Relaxed structures: I4/mmm In(001) on I41md NbP(001)

1 cell of In(001) on 1 of NbP(001), with [010] along [010]; the film is strained by +0.8% and +0.8% in the plane and −1.6% along its normal. The learned potential PET-MAD placed the film on the substrate, for up to three pairs of terminations. DFT then relaxed up to 6 Å on each side of the interface, with the rest of the substrate held and the rest of the film rigid, and the same atoms of each slab alone.

The interface (In5Nb5P5), relaxed in r2SCAN+rVV10:
15
Lattice="3.3343 0 0 0 3.3343 0 0 0 38.4" pbc="T T F"
P 1.668 1.659 7.305
Nb 0.003 3.326 8.188
P 0.002 1.66 10.124
Nb 1.668 3.328 11.09
P 0 0 12.98
Nb 1.667 1.667 13.923
P 1.674 0 15.824
Nb 0.008 1.668 16.779
P 1.677 1.669 18.678
Nb 0.01 0.002 19.605
In 1.669 1.67 21.65
In 1.819 0.003 24.255
In 0.208 1.656 26.626
In 1.876 3.318 28.944
In 0.209 1.655 31.264

The strained slab of I4/mmm In(001) alone (In5), relaxed in r2SCAN+rVV10:
5
Lattice="3.3343 0 0 0 3.3343 0 0 0 22.4" pbc="T T F"
In 0.251 1.642 6.383
In 1.921 3.313 8.826
In 0.259 1.658 11.206
In 1.927 3.32 13.524
In 0.261 1.657 15.844
